Relaxed structures from a DFT study of interstitial H in amorphous In-Ga-Sn-Zn oxide (In:Ga:Sn:Zn = 2:1:1:2)

They can include metastable forms and reference structures, such as a clean host or a free molecule. Learned potentials proposed many of the starting structures, and made any amorphous part.

A periodic cell (Ga10HIn20O85Sn10Zn20, charge -1), relaxed in r2SCAN:
146
Lattice="12.1908 0 0 0 12.1908 0 0 0 12.1908" pbc="T T T"
O 7.165 10.138 0.077
O 5.513 0.185 0.217
O 11.974 0.594 0.385
O 8.257 7.518 0.358
Sn 3.94 1.456 0.638
O 8.441 2.149 0.567
Zn 3.368 7.276 0.672
O 2.314 2.665 0.906
O 3.38 5.368 1.074
O 9.848 11.227 1.108
In 0.229 2.572 1.231
Zn 5.427 5.333 1.235
O 11.016 6.24 1.153
O 5.305 7.344 1.174
Zn 5.809 10.921 1.416
In 12.073 8.26 1.463
In 8.626 9.598 1.57
O 2.077 8.296 1.678
O 8.208 4.484 1.785
Sn 2.461 10.313 1.839
O 2.816 0.126 1.912
O 0.417 10.316 1.87
In 8.776 6.537 2.09
O 4.427 9.908 2.275
H 2.698 2.872 2.36
O 10.774 3.508 2.384
O 1.15 4.593 2.402
In 11.359 11.935 2.374
O 10.205 8.614 2.485
Sn 8.851 2.666 2.564
O 7.234 10.63 2.751
O 7.168 1.628 2.978
O 5.114 4.648 3.04
Sn 11.633 5.33 2.962
O 0.345 1.474 3.06
Sn 3.002 5.063 3.108
In 5.367 8.203 3.09
O 9.851 1.027 3.243
Sn 5.153 2.162 3.202
O 7.503 7.853 3.185
O 2.994 2.95 3.354
O 0.227 7.198 3.416
Zn 2.126 1.077 3.497
O 3.554 7.002 3.596
O 5.224 0.154 3.838
O 9.956 6.168 3.782
Zn 1.928 8.064 3.824
Ga 7.061 12.089 3.76
O 2.28 10.089 3.999
In 11.139 2.245 4.47
In 10.688 8.147 4.523
O 11.565 11.374 4.494
O 8.865 3.3 4.572
Zn 6.202 4.731 4.641
Zn 3.914 11.177 4.601
O 11.638 4.332 4.889
O 5.774 2.836 5.03
O 2.756 0.516 5.146
O 2.508 5.268 5.101
O 5.451 8.124 5.148
Zn 7.373 7.824 5.204
Ga 0.856 10.5 5.153
O 7.647 5.78 5.323
O 7.883 12.154 5.369
O 0.184 8.84 5.546
In 9.655 5.073 5.564
O 9.362 9.443 5.619
In 9.829 11.52 5.634
In 4.002 6.758 5.813
In 7.749 1.992 5.956
O 10.026 1.472 6.126
In 1.22 4.051 6.146
O 0.364 2.033 6.165
O 5.151 5.165 6.446
O 2.538 8.152 6.399
O 4.314 10.57 6.395
O 10.573 6.992 6.478
Zn 4.692 3.205 6.757
O 1.332 11.158 6.809
Sn 2.023 0.977 6.926
O 5.895 1.03 7.04
O 2.771 2.89 7.022
In 0.632 7.501 7.164
O 7.443 7.761 7.243
In 7.054 5.589 7.346
O 7.205 3.332 7.504
O 0.393 5.367 7.54
Ga 11.24 1.476 7.556
O 9.253 4.896 7.646
In 9.393 8.544 7.552
Ga 4.946 11.824 7.609
Sn 3.428 9.388 7.742
O 10.585 11.738 7.794
O 4.584 7.754 8.191
O 3.412 0.467 8.304
O 8.357 1.274 8.333
Zn 10.757 5.761 8.38
O 11.608 8.864 8.445
Zn 6.329 8.794 8.526
O 0.652 0.982 8.568
O 8.338 10.133 8.648
In 0.261 10.931 8.601
Ga 6.49 1.788 8.654
O 10.854 2.756 8.825
Ga 8.989 11.844 8.831
O 4.932 2.935 8.87
O 1.95 7.002 8.943
O 4.932 10.383 8.891
In 8.88 3.346 9.036
O 2.071 9.821 9.153
O 6.767 5.46 9.348
Zn 1.295 5.246 9.359
O 9.531 7.338 9.358
Zn 3.211 2.144 9.484
Ga 3.671 6.959 9.611
O 6.214 0.348 9.826
Zn 0.163 2.609 10.047
O 1.899 3.545 10.034
O 11.712 6.08 10.109
Sn 5.579 4.166 10.347
Sn 11.2 8.086 10.283
O 6.85 8.246 10.297
O 7.288 2.82 10.422
O 3.975 5.362 10.384
Zn 4.527 11.73 10.437
Zn 8.225 9.696 10.617
O 12.186 11.094 10.616
In 8.027 6.526 10.657
O 9.168 12.039 10.683
O 9.203 4.717 10.941
Ga 2.065 9.174 10.911
O 3.094 0.792 11.044
O 3.534 8.073 11.084
O 10.082 9.436 11.247
In 7.402 0.767 11.525
O 0.527 8.32 11.554
Zn 1.378 12.123 11.626
O 4.609 3.065 11.729
O 11.818 3.425 11.686
Zn 11.03 5.125 11.733
Ga 10.675 11.361 11.66
Zn 2.83 4.124 11.788
O 6.587 5.031 11.935
O 2.585 10.55 11.999
Zn 6.296 8.342 12.136
Ga 8.058 3.86 12.153

A periodic cell (Ga10HIn20O85Sn10Zn20, charge -1), relaxed in HSE06:
146
Lattice="12.1908 0 0 0 12.1908 0 0 0 12.1908" pbc="T T T"
O 7.185 10.054 0.148
O 5.537 0.184 0.211
O 8.283 7.429 0.322
O 11.976 0.598 0.404
Sn 3.953 1.45 0.643
O 8.418 2.172 0.574
Zn 3.361 7.269 0.686
O 2.317 2.644 0.907
O 3.36 5.355 1.079
O 9.88 11.194 1.121
In 0.232 2.569 1.239
Zn 5.404 5.309 1.23
O 11.037 6.243 1.154
O 5.299 7.31 1.187
Zn 5.823 10.909 1.409
In 12.068 8.267 1.463
O 2.066 8.301 1.679
In 8.623 9.627 1.658
O 8.228 4.495 1.794
Sn 2.463 10.308 1.843
O 2.833 0.111 1.91
O 0.425 10.313 1.886
In 8.792 6.55 2.087
O 4.427 9.889 2.247
H 2.709 2.863 2.349
O 10.776 3.517 2.38
O 1.146 4.587 2.428
In 11.37 11.941 2.374
O 10.2 8.601 2.495
Sn 8.854 2.678 2.565
O 7.23 10.675 2.774
O 7.167 1.656 2.993
O 5.096 4.635 3.043
Sn 11.628 5.33 2.952
O 0.338 1.48 3.068
Sn 2.995 5.052 3.103
In 5.346 8.194 3.073
O 9.862 1.052 3.221
Sn 5.149 2.166 3.198
O 7.497 7.877 3.153
O 3.003 2.946 3.337
O 0.213 7.191 3.399
Zn 2.128 1.082 3.479
O 3.529 6.992 3.587
O 9.958 6.173 3.778
Zn 1.907 8.07 3.811
Ga 7.045 12.124 3.781
O 5.212 0.177 3.861
O 2.283 10.097 3.996
In 11.136 2.253 4.467
In 10.711 8.143 4.533
O 11.55 11.352 4.482
O 8.871 3.299 4.573
Zn 6.188 4.717 4.643
Zn 3.898 11.199 4.633
O 11.625 4.338 4.88
O 5.757 2.83 5.027
O 2.705 0.509 5.148
O 2.51 5.255 5.089
O 5.435 8.099 5.116
Ga 0.855 10.507 5.148
Zn 7.348 7.795 5.184
O 7.639 5.77 5.317
O 7.905 12.178 5.364
In 9.648 5.079 5.549
O 0.242 8.809 5.515
O 9.415 9.461 5.632
In 9.841 11.53 5.647
In 3.986 6.749 5.781
In 7.753 1.999 5.947
O 10.035 1.467 6.12
In 1.204 4.067 6.133
O 0.349 2.063 6.169
O 5.149 5.185 6.444
O 2.573 8.14 6.447
O 4.286 10.569 6.425
O 10.56 7.006 6.469
Zn 4.67 3.225 6.756
O 1.273 11.193 6.802
Sn 1.996 0.998 6.92
O 5.906 1.006 7.043
O 2.749 2.901 6.988
In 0.661 7.525 7.178
O 7.443 7.757 7.226
In 7.053 5.587 7.338
O 7.216 3.325 7.485
O 0.405 5.402 7.516
In 9.378 8.55 7.54
Ga 11.229 1.483 7.56
O 9.255 4.893 7.627
Ga 4.916 11.838 7.62
Sn 3.454 9.374 7.78
O 10.571 11.746 7.811
O 4.606 7.773 8.245
O 3.388 0.498 8.284
O 8.364 1.274 8.348
Zn 10.757 5.792 8.34
O 11.632 8.866 8.441
Zn 6.354 8.795 8.548
O 0.639 0.994 8.555
Ga 6.495 1.789 8.635
In 0.26 10.947 8.604
O 8.335 10.126 8.659
O 10.841 2.759 8.828
Ga 8.977 11.838 8.848
O 4.941 2.941 8.857
O 1.965 7.002 8.95
O 4.927 10.407 8.904
In 8.875 3.352 9.02
O 2.072 9.819 9.15
Zn 1.288 5.254 9.345
O 6.791 5.433 9.338
O 9.548 7.347 9.331
Zn 3.222 2.142 9.505
Ga 3.677 6.953 9.631
O 6.217 0.37 9.827
Zn 0.152 2.626 10.049
O 1.895 3.55 10.021
O 11.703 6.095 10.096
Sn 5.587 4.155 10.34
Sn 11.207 8.091 10.262
O 6.877 8.226 10.308
O 7.294 2.826 10.401
O 3.998 5.354 10.379
Zn 4.552 11.735 10.46
In 8.058 6.51 10.615
O 12.17 11.13 10.605
Zn 8.229 9.686 10.653
O 9.134 12.018 10.706
O 9.207 4.707 10.935
Ga 2.056 9.169 10.912
O 3.106 0.776 11.061
O 3.506 8.058 11.098
O 10.097 9.432 11.218
In 7.395 0.829 11.501
O 0.506 8.336 11.549
Zn 1.376 12.113 11.649
O 4.596 3.036 11.693
O 11.843 3.436 11.702
Zn 11.038 5.13 11.725
Ga 10.662 11.342 11.659
Zn 2.831 4.101 11.786
O 6.571 4.992 11.936
O 2.561 10.534 12.01
Ga 8.067 3.886 12.168
Zn 6.37 8.256 12.172

A periodic cell (Ga10HIn20O85Sn10Zn20, charge -1), relaxed in r2SCAN:
146
Lattice="12.1908 0 0 0 12.1908 0 0 0 12.1908" pbc="T T T"
O 7.103 10.097 0.035
O 5.341 0.087 0.081
O 11.903 0.564 0.473
O 8.146 7.419 0.489
Sn 3.827 1.396 0.645
Zn 3.235 7.138 0.617
O 7.96 1.945 0.743
O 3.387 5.204 1.005
O 11.069 6.257 1.003
O 5.145 7.346 0.979
O 9.819 11.149 1.04
O 2.375 2.721 1.062
In 0.206 2.491 1.216
Zn 5.346 5.354 1.18
Zn 5.818 10.889 1.428
In 12.051 8.223 1.486
In 8.592 9.489 1.589
O 8.368 4.289 1.703
O 2.913 0.003 1.831
O 2.071 8.136 1.78
O 0.54 10.282 1.824
Sn 2.55 10.155 1.923
O 0.848 4.436 2.16
H 5.741 2.028 2.33
In 8.122 6.329 2.281
O 4.501 9.768 2.291
In 11.322 11.783 2.347
O 4.772 2.064 2.407
O 10.673 3.273 2.434
O 10.343 8.89 2.55
O 7.406 10.971 2.517
Sn 8.691 2.508 2.654
Sn 2.787 4.111 2.697
Sn 11.349 5.254 2.764
O 6.191 5.642 2.868
In 5.332 7.854 3.014
O 0.489 1.329 3.052
O 7.48 8.19 3.164
O 9.78 0.923 3.316
O 0.06 7.023 3.357
Zn 2.143 0.493 3.53
O 9.742 6.177 3.611
Zn 1.883 7.034 3.705
O 7.03 1.626 3.75
O 3.71 6.76 3.772
O 2.408 10.593 4.035
Ga 7.159 11.919 3.965
O 5.299 11.862 4.163
In 11.288 2.206 4.334
Zn 6.514 4.598 4.444
O 8.556 3.522 4.521
In 10.638 8.128 4.466
O 11.656 11.334 4.464
Sn 4.964 1.536 4.731
O 11.508 4.355 4.771
Zn 4.326 10.297 4.804
O 5.329 8.573 5.046
O 3.013 1.169 5.099
O 5.154 3.435 5.124
Zn 7.318 8.135 5.207
Ga 0.956 10.406 5.187
O 7.553 5.998 5.334
In 9.572 5.196 5.515
O 0.114 8.849 5.535
O 1.88 6.14 5.619
O 9.27 9.416 5.558
In 9.938 11.456 5.572
O 7.973 12.013 5.585
In 8.027 1.964 5.926
In 3.921 7.072 5.873
O 10.107 1.556 5.977
O 0.366 2.127 6.108
In 1.041 4.281 6.077
O 10.486 7.009 6.351
O 2.549 8.628 6.452
O 5.699 1.107 6.692
O 4.42 10.746 6.726
O 1.335 11.396 6.733
Sn 2.022 1.212 6.921
Zn 4.356 3.846 6.932
O 4.942 5.645 6.916
O 2.559 3.208 7.042
In 0.743 7.413 6.977
O 7.389 7.88 7.215
O 7.177 3.403 7.287
In 7.004 5.729 7.334
Ga 11.209 1.573 7.491
In 9.39 8.556 7.511
O 9.173 4.945 7.588
O 0.147 5.324 7.623
O 10.517 11.805 7.718
Sn 3.39 9.585 7.959
Ga 4.969 11.987 7.991
O 8.3 1.345 8.12
O 3.353 0.7 8.311
Ga 6.393 1.99 8.266
O 4.563 7.966 8.283
Zn 10.645 5.797 8.405
O 11.529 8.9 8.391
O 0.584 1.083 8.529
In 0.19 11.013 8.528
Zn 6.335 8.82 8.556
O 8.228 10.164 8.592
O 1.986 6.903 8.744
Ga 8.858 11.894 8.689
O 10.745 2.768 8.801
O 4.896 3.069 8.761
In 8.793 3.441 9.012
O 1.896 9.901 9.237
Zn 1.202 5.224 9.29
O 9.478 7.302 9.332
O 4.709 10.481 9.289
O 6.092 0.499 9.369
O 6.957 5.295 9.353
Ga 3.656 6.906 9.507
Zn 3.255 2.143 9.664
Zn 0.117 2.557 9.99
O 1.861 3.562 10.037
O 11.696 6.122 10.133
Sn 11.146 8.102 10.226
Sn 5.607 4.129 10.332
O 6.865 8.149 10.28
O 7.281 2.735 10.432
O 4.054 5.368 10.361
O 12.009 11.213 10.545
Zn 8.133 9.704 10.559
O 8.973 12.056 10.57
In 8.058 6.463 10.759
Zn 4.062 11.366 10.847
Ga 1.958 9.11 10.917
O 9.187 4.607 10.972
O 3.326 7.924 11.027
O 2.842 0.75 11.127
O 9.965 9.421 11.153
In 7.153 0.72 11.311
O 4.488 2.865 11.512
O 11.761 3.309 11.647
O 0.4 8.407 11.568
Ga 10.482 11.312 11.56
Zn 2.808 4.116 11.66
Zn 11.055 5.06 11.683
Zn 1.21 11.991 11.723
O 6.562 4.882 11.963
O 2.615 10.443 12.007
Zn 6.224 8.353 12.075
Ga 8.031 3.676 12.156

A periodic cell (Ga10HIn20O85Sn10Zn20, charge -1), relaxed in HSE06:
146
Lattice="12.1908 0 0 0 12.1908 0 0 0 12.1908" pbc="T T T"
O 5.355 0.096 0.073
O 7.128 10.032 0.094
O 11.953 0.613 0.536
O 8.123 7.325 0.503
Zn 3.204 7.152 0.636
Sn 3.836 1.397 0.653
O 7.971 1.955 0.723
O 3.382 5.213 0.978
O 11.119 6.279 0.986
O 5.104 7.381 0.984
O 9.878 11.093 1.025
O 2.396 2.725 1.067
In 0.212 2.521 1.244
Zn 5.339 5.402 1.158
Zn 5.841 10.903 1.428
In 12.048 8.247 1.497
In 8.594 9.508 1.645
O 2.905 0.022 1.846
O 8.262 4.275 1.766
O 2.061 8.169 1.794
O 0.538 10.299 1.836
Sn 2.539 10.179 1.947
O 0.872 4.465 2.132
H 5.749 2.082 2.334
In 8.082 6.317 2.349
O 4.492 9.809 2.285
In 11.332 11.825 2.343
O 4.785 2.054 2.395
O 10.677 3.331 2.353
O 7.429 11.031 2.514
Sn 8.722 2.521 2.647
O 10.326 8.849 2.561
Sn 2.79 4.115 2.663
Sn 11.375 5.274 2.735
O 6.115 5.729 2.876
In 5.307 7.922 3.002
O 0.455 1.393 3.124
O 7.462 8.213 3.16
O 9.794 0.934 3.253
O 0.066 7.036 3.352
Zn 2.111 0.536 3.536
O 9.759 6.168 3.583
Zn 1.882 7.045 3.727
O 7.067 1.71 3.808
O 3.718 6.826 3.799
O 2.402 10.594 4.05
Ga 7.19 11.991 3.951
O 5.332 11.892 4.165
In 11.206 2.276 4.363
O 11.621 11.255 4.43
In 10.662 8.117 4.474
O 9.021 3.324 4.568
Zn 5.99 4.94 4.596
O 11.594 4.406 4.722
Sn 4.958 1.523 4.772
Zn 4.33 10.348 4.833
O 5.344 8.616 5.047
O 3.01 1.139 5.125
O 5.008 3.407 5.119
Zn 7.33 8.147 5.196
Ga 0.939 10.41 5.188
O 7.583 5.902 5.268
In 9.599 5.175 5.468
O 1.92 6.167 5.644
O 0.132 8.83 5.551
O 9.279 9.386 5.574
In 9.963 11.403 5.612
O 8.009 12.01 5.561
In 8.125 1.945 5.911
In 3.916 7.158 5.884
O 10.178 1.382 6.007
O 0.349 2.187 6.137
In 1.057 4.309 6.06
O 10.452 6.985 6.332
O 2.553 8.658 6.503
O 5.08 5.619 6.578
O 5.674 1.082 6.695
O 1.269 11.43 6.723
O 4.405 10.741 6.767
Sn 1.993 1.238 6.916
Zn 4.328 3.872 6.948
O 2.538 3.233 7.047
In 0.773 7.42 6.993
O 7.205 3.36 7.216
O 7.424 7.801 7.179
In 7.094 5.661 7.292
Ga 11.228 1.548 7.513
In 9.399 8.529 7.511
O 9.201 4.878 7.564
O 0.157 5.354 7.597
O 10.493 11.711 7.775
Sn 3.405 9.58 8.009
Ga 4.928 12.003 8.015
O 8.303 1.317 8.12
Ga 6.403 1.98 8.215
O 3.324 0.733 8.302
O 4.571 7.938 8.284
Zn 10.646 5.798 8.362
O 11.532 8.86 8.395
O 0.577 1.065 8.534
Zn 6.385 8.722 8.529
In 0.184 11.004 8.545
O 8.177 10.116 8.574
O 4.928 3.095 8.721
O 2.013 6.882 8.728
Ga 8.824 11.847 8.681
O 10.737 2.732 8.818
In 8.807 3.412 9.02
O 1.877 9.886 9.242
Zn 1.199 5.214 9.267
O 6.964 5.279 9.317
O 9.48 7.263 9.317
O 4.661 10.506 9.322
O 6.076 0.522 9.356
Ga 3.644 6.919 9.544
Zn 3.27 2.143 9.678
Zn 0.124 2.548 10.005
O 1.871 3.563 10.022
O 11.698 6.111 10.119
Sn 11.143 8.063 10.212
Sn 5.619 4.119 10.31
O 4.082 5.364 10.327
O 6.87 8.11 10.283
O 7.284 2.745 10.405
Zn 8.091 9.695 10.566
O 11.988 11.245 10.56
O 8.9 11.984 10.569
In 8.067 6.432 10.75
Ga 1.923 9.129 10.939
Zn 4.035 11.368 10.889
O 9.179 4.591 10.998
O 3.269 7.924 11.037
O 9.943 9.383 11.087
O 2.838 0.753 11.157
In 7.137 0.767 11.285
O 4.487 2.845 11.466
Ga 10.436 11.221 11.519
Zn 2.813 4.105 11.649
O 0.359 8.431 11.566
O 11.808 3.325 11.653
Zn 11.071 5.056 11.685
Zn 1.196 11.998 11.768
O 6.54 4.864 11.947
O 2.593 10.444 12.03
Zn 6.288 8.287 12.109
Ga 8.017 3.692 12.187

A periodic cell (Ga10In20O85Sn10Zn20), relaxed in r2SCAN:
145
Lattice="12.1908 0 0 0 12.1908 0 0 0 12.1908" pbc="T T T"
O 7.105 10.158 -0.001
O 5.337 0.23 0.136
O 11.878 0.48 0.387
O 8.262 7.454 0.447
Zn 3.272 7.226 0.547
Sn 3.804 1.584 0.713
O 7.995 1.991 0.662
O 3.442 5.272 0.844
O 5.195 7.381 0.894
O 2.249 2.96 1.023
Zn 5.441 5.413 0.999
O 11.67 6.074 1.026
O 9.823 11.143 1.011
In 0.201 2.37 1.105
Zn 5.824 10.936 1.413
In 12.183 8.195 1.495
O 8.596 4.294 1.615
In 8.604 9.502 1.565
O 2.989 0.095 1.822
O 0.601 10.262 1.818
O 2.209 8.137 1.871
Sn 2.608 10.213 1.916
In 8.233 6.333 2.222
O 4.539 9.757 2.282
In 11.335 11.74 2.31
O 11.037 3.399 2.365
O 10.387 8.828 2.453
O 7.41 10.97 2.524
Sn 8.567 2.525 2.596
O 4.31 2.563 2.598
Sn 3.15 4.26 2.577
O 6.308 5.593 2.707
Sn 11.601 5.256 2.891
In 5.316 7.691 2.948
O 0.486 1.244 2.954
O 7.455 8.168 3.125
O 9.806 1.08 3.168
O 3.768 6.065 3.422
O 0.176 7.069 3.43
Zn 2.166 0.548 3.514
O 1.397 4.423 3.474
O 9.858 6.196 3.512
O 6.945 1.666 3.674
Zn 2.047 6.895 3.682
Ga 7.078 11.954 3.935
O 2.419 10.664 4.007
O 5.22 11.953 4.085
In 11.332 2.241 4.237
O 8.482 3.571 4.422
Zn 6.519 4.624 4.363
In 10.667 8.178 4.417
O 11.62 11.357 4.414
Sn 4.938 1.689 4.573
O 11.394 4.387 4.84
Zn 4.314 10.335 4.761
O 5.119 8.431 4.897
O 3.015 1.278 5.054
O 5.056 3.596 5.053
Zn 7.332 8.129 5.116
Ga 0.959 10.474 5.151
O 7.522 6.037 5.258
In 9.536 5.258 5.433
O 0.088 8.946 5.536
O 9.259 9.467 5.479
O 7.958 12.075 5.514
O 2.057 6.341 5.611
In 9.92 11.492 5.551
In 1.119 4.407 5.834
O 10.108 1.588 5.873
In 8.025 2.008 5.867
O 0.377 2.19 6.01
In 3.935 7.185 6.152
O 10.43 7.077 6.276
O 2.556 8.818 6.465
O 5.704 1.232 6.607
O 4.598 10.745 6.698
O 1.359 11.485 6.677
Sn 2.025 1.323 6.853
Zn 4.367 3.9 6.923
In 0.788 7.549 6.95
O 2.543 3.332 6.952
O 4.965 5.695 7.055
O 7.37 7.944 7.106
O 7.185 3.476 7.205
In 7.047 5.777 7.29
Ga 11.221 1.665 7.38
O 0.222 5.462 7.444
In 9.392 8.606 7.438
O 9.194 5.017 7.516
O 10.512 11.864 7.665
Ga 5.011 12.093 7.91
Sn 3.412 9.758 7.97
O 8.331 1.419 8.058
O 3.364 0.764 8.229
Ga 6.429 2.068 8.204
O 4.596 8.112 8.242
Zn 10.712 5.86 8.274
O 11.578 8.941 8.326
O 0.59 1.162 8.45
In 0.19 11.079 8.446
Zn 6.406 8.926 8.489
O 8.218 10.221 8.529
O 2.121 6.926 8.624
O 10.785 2.877 8.687
Ga 8.862 11.96 8.65
O 4.916 3.107 8.762
In 8.835 3.524 8.947
Zn 1.279 5.259 9.091
O 1.883 9.974 9.215
O 6.133 0.574 9.306
O 7.054 5.316 9.305
O 9.525 7.357 9.252
O 4.676 10.642 9.306
Ga 3.738 6.985 9.472
Zn 3.274 2.175 9.611
Zn 0.16 2.603 9.872
O 1.91 3.631 9.915
O 11.762 6.169 10.033
O 6.912 8.202 10.219
Sn 11.196 8.151 10.162
Sn 5.681 4.179 10.296
O 4.164 5.461 10.338
O 7.342 2.789 10.377
Zn 8.171 9.78 10.523
O 12.022 11.252 10.461
O 8.969 12.078 10.536
In 8.134 6.521 10.696
O 9.311 4.674 10.917
Ga 1.975 9.194 10.887
Zn 4.093 11.513 10.89
O 3.352 8.009 10.977
O 10.005 9.47 11.077
O 2.848 0.898 11.157
In 7.148 0.778 11.276
Zn 2.813 4.191 11.528
O 0.438 8.444 11.544
Ga 10.514 11.355 11.529
O 4.54 2.996 11.583
O 11.829 3.278 11.561
Zn 11.205 5.075 11.606
Zn 1.235 12.026 11.605
O 6.713 4.943 11.882
Zn 6.251 8.425 12.001
O 2.636 10.518 11.995
Ga 8.166 3.712 12.073
